Relaxed surfaces of Ba2MnZn2As2O2 (I4/mmm)

Miller indices refer to the conventional cell with roughly a = 4.3 Å, c = 19.8 Å. A slab's termination, or an adsorbate's site, needn't be the most stable one. Unless it was free, the lattice is the bulk crystal's, which may come from another functional.

A (105) slab (16 As, 16 Ba, 8 Mn, 16 O and 16 Zn atoms, net moment 39.7 μB), relaxed in r2SCAN:
72
Lattice="8.4463 0 0 -2.1116 14.3716 0 0 0 27.261" pbc="T T F"
O 0.003 1.614 8.31
As 4.229 5.44 8.869
As -0.007 5.468 8.891
Ba 2.024 2.706 8.987
Ba 6.421 2.7 8.978
Zn -0.003 7.925 8.986
Zn 4.226 7.904 8.969
Mn 0.003 0.106 9.432
O 2.323 0.082 9.512
O 6.122 0.077 9.503
Ba 0.009 11.699 9.475
Ba 4.214 11.7 9.47
As 2.117 9.038 9.604
As 6.33 9.044 9.622
Mn 4.223 0.058 9.672
Zn 2.116 6.349 9.959
Zn 6.329 6.352 9.985
O 6.335 12.842 10.575
O 2.111 12.729 10.794
Zn -0.005 4.883 11.38
Zn 4.227 4.866 11.355
As -0.008 2.326 11.817
As 4.229 2.305 11.78
Mn 6.334 11.143 12.075
O -0.074 11.247 12.114
Mn 2.113 11.188 12.14
O 4.296 11.247 12.114
Ba -0.032 14.041 12.174
Ba 4.256 14.038 12.169
Ba 0.014 8.466 12.374
Ba 4.21 8.469 12.373
As 2.118 5.814 12.527
As 6.328 5.828 12.555
Zn 2.121 3.281 12.872
Zn 6.324 3.298 12.891
O 2.111 9.77 13.601
O 6.336 9.665 13.66
Zn -0.01 1.784 14.389
Zn 4.234 1.766 14.37
As 2.119 13.608 14.706
As 6.328 13.622 14.734
Ba -0.014 10.97 14.887
Ba 4.237 10.966 14.888
Ba 0.032 5.394 15.087
Ba 4.19 5.398 15.092
O 0.074 8.189 15.147
O 4.15 8.189 15.147
Mn 6.334 8.247 15.121
Mn 2.112 8.293 15.186
As 2.119 2.738 15.444
As 6.329 2.759 15.481
Zn 2.117 0.181 15.881
Zn 6.33 0.198 15.906
O 6.335 6.707 16.467
O 2.111 6.594 16.686
Zn 2.117 13.084 17.276
Zn 6.33 13.087 17.302
Mn 6.335 5.006 17.589
As 2.117 10.392 17.639
O -0.211 4.982 17.749
As 6.329 10.398 17.657
Mn 2.109 4.959 17.829
O 4.436 4.987 17.758
Ba -0.009 7.737 17.786
Ba 4.232 7.735 17.791
Ba 0.087 2.358 18.274
Ba 4.137 2.364 18.283
Zn 0.003 11.511 18.275
Zn 4.22 11.532 18.292
As 0.007 13.968 18.37
As 4.217 13.995 18.392
O 2.109 3.45 18.951

A (105) slab (8 As, 8 Ba, 4 Mn, 8 O and 8 Zn atoms, net moment 19.8 μB), relaxed in r2SCAN with the first 16 atoms held:
36
Lattice="4.2232 0 0 -2.1116 14.3716 0 0 0 26.5447" pbc="T T F"
As 2.112 4.277 11.124
Ba 0 1.616 11.354
Mn 0 13.231 11.482
O 2.112 13.231 11.482
Ba 2.112 10.474 11.609
As 0 7.813 11.84
Zn 0 5.269 12.198
O 0 11.68 12.914
Zn 2.112 3.718 13.63
As 2.112 1.175 13.989
Ba 2.112 12.885 14.22
Mn 0 10.128 14.347
O 2.112 10.128 14.347
Ba 2.112 7.371 14.474
As 0 4.71 14.705
Zn 0 2.167 15.063
As 2.112 7.372 8.193
Zn 2.112 9.836 8.185
Ba 0 4.783 8.511
O 0 2.146 8.709
Ba 2.112 13.594 8.747
Mn 2.112 2.065 8.808
As 0 10.961 8.794
Zn 0 8.327 9.28
O 2.112 0.38 9.888
Zn 2.112 6.872 10.725
O 0 8.641 15.854
Zn 2.112 0.727 16.576
O 2.112 7.168 17.045
As 0 12.407 16.972
Mn 0 7.07 17.111
Ba 2.112 9.81 17.08
As 0 1.647 17.582
Zn 2.112 13.567 17.573
Ba 2.112 4.49 17.803
O 0 5.68 18.266

A (103) slab (12 As, 12 Ba, 6 Mn, 12 O and 12 Zn atoms, net moment 29.5 μB), relaxed in r2SCAN:
54
Lattice="4.2232 0 0 0 23.2553 0 0 0 26.4242" pbc="T T F"
O 2.112 23.23 8.114
Mn 0 0.25 8.241
Ba 0 8.893 8.836
Ba 2.112 20.741 8.75
Zn 0 5.108 9
Zn 2.112 16.953 9.171
As 2.112 6.328 9.336
As 0 18.18 9.523
As 0 2.714 9.621
O 2.112 10.293 9.613
As 2.112 14.577 9.784
O 0 22.071 9.765
Zn 2.112 3.907 10.409
Ba 0 12.027 10.51
Zn 0 15.729 10.613
Ba 2.112 0.344 10.803
O 0 9.311 11.376
Mn 2.112 9.388 11.433
Mn 0 20.837 11.452
O 2.112 20.897 11.476
Zn 0 2.906 12.235
Ba 0 6.675 12.232
Ba 2.112 18.287 12.315
Zn 2.112 14.611 12.353
As 2.112 4.122 13.018
O 2.112 8.201 13.154
As 2.112 12.168 13.162
As 0 15.813 13.263
O 0 19.78 13.27
As 0 0.603 13.406
Ba 0 9.694 14.109
Zn 0 13.369 14.071
Zn 2.112 1.819 14.189
Ba 2.112 21.305 14.192
O 0 7.083 14.948
Mn 2.112 7.143 14.972
Mn 0 18.593 14.991
O 2.112 18.67 15.048
Ba 0 4.381 15.621
Zn 2.112 12.251 15.811
Ba 2.112 15.954 15.914
Zn 0 0.819 16.015
As 0 13.403 16.64
O 2.112 5.91 16.659
As 2.112 2.012 16.803
O 0 17.688 16.812
As 2.112 9.8 16.901
As 0 21.653 17.088
Zn 0 11.028 17.253
Zn 2.112 22.872 17.425
Ba 2.112 19.088 17.588
Ba 0 7.239 17.674
Mn 2.112 4.475 18.183
O 0 4.751 18.311

A (001) slab (8 As, 8 Ba, 4 Mn, 8 O and 8 Zn atoms, net moment 19.6 μB), relaxed in r2SCAN with the first 20 atoms held:
36
Lattice="5.9724 0 0 0 5.9724 0 0 0 35.3011" pbc="T T F"
As 0 0 12.461
As 2.986 2.986 12.461
Ba 2.986 0 14.096
Ba 0 2.986 14.096
Mn 0 0 15.873
O 1.493 1.493 15.873
O 4.479 1.493 15.873
Mn 2.986 2.986 15.873
O 1.493 4.479 15.873
O 4.479 4.479 15.873
Ba 2.986 0 17.651
Ba 0 2.986 17.651
As 0 0 19.286
As 2.986 2.986 19.286
Zn 1.493 1.493 20.749
Zn 4.479 1.493 20.749
Zn 1.493 4.479 20.749
Zn 4.479 4.479 20.749
As 2.986 0 22.211
As 0 2.986 22.211
Ba 0 0 8.317
As 2.986 0 9.515
As 0 2.986 9.515
Zn 1.536 1.536 10.979
Zn 4.436 1.536 10.979
Zn 1.536 4.436 10.979
Zn 4.436 4.436 10.979
Ba 2.986 2.986 23.69
Ba 0 0 24.102
Mn 2.986 0 25.501
Mn 0 2.986 25.501
O 1.56 1.56 25.553
O 4.412 1.56 25.553
O 1.56 4.412 25.553
O 4.412 4.412 25.553
Ba 2.986 2.986 27.14

A (102) slab (12 As, 12 Ba, 6 Mn, 12 O and 12 Zn atoms, net moment 29.3 μB), relaxed in r2SCAN:
54
Lattice="4.2232 0 0 0 21.2517 0 0 0 26.9008" pbc="T T F"
As 2.112 13.176 8.036
Ba 0 7.256 8.086
O 2.112 8.786 8.649
Zn 0 14.075 8.774
O 2.112 19.615 8.785
Zn 0 3.58 8.889
Mn 0 19.891 8.859
As 2.112 4.842 9.031
Ba 0 10.603 9.236
Ba 2.112 17.217 9.73
As 0 1.309 9.86
Zn 2.112 2.601 10.473
O 0 8.092 10.523
Zn 2.112 13.514 10.545
Mn 2.112 8.123 10.568
O 0 18.684 10.57
As 0 14.919 11.188
Ba 2.112 20.36 11.37
Ba 0 5.638 11.841
As 2.112 11.296 11.888
Zn 0 1.914 12.406
Mn 0 17.731 12.433
O 2.112 7.297 12.461
Zn 0 12.642 12.45
O 2.112 17.827 12.472
As 2.112 3.245 12.998
Ba 0 8.944 13.169
Ba 2.112 15.38 13.732
As 0 21.079 13.903
O 0 6.498 14.428
O 0 17.027 14.44
Zn 2.112 1.159 14.494
Mn 2.112 6.593 14.468
Zn 2.112 11.683 14.45
As 0 13.028 15.012
Ba 2.112 18.686 15.06
Ba 0 3.964 15.531
As 2.112 9.406 15.713
O 2.112 5.641 16.33
Mn 0 16.201 16.333
Zn 0 0.472 16.428
Zn 0 10.811 16.356
O 2.112 16.232 16.377
As 2.112 1.764 17.041
Ba 0 7.107 17.171
Ba 2.112 13.721 17.664
As 0 19.483 17.87
Mn 2.112 4.434 18.041
Zn 2.112 20.745 18.012
O 0 4.709 18.116
Zn 2.112 10.25 18.127
O 0 15.539 18.252
Ba 2.112 17.069 18.815
As 0 11.148 18.865
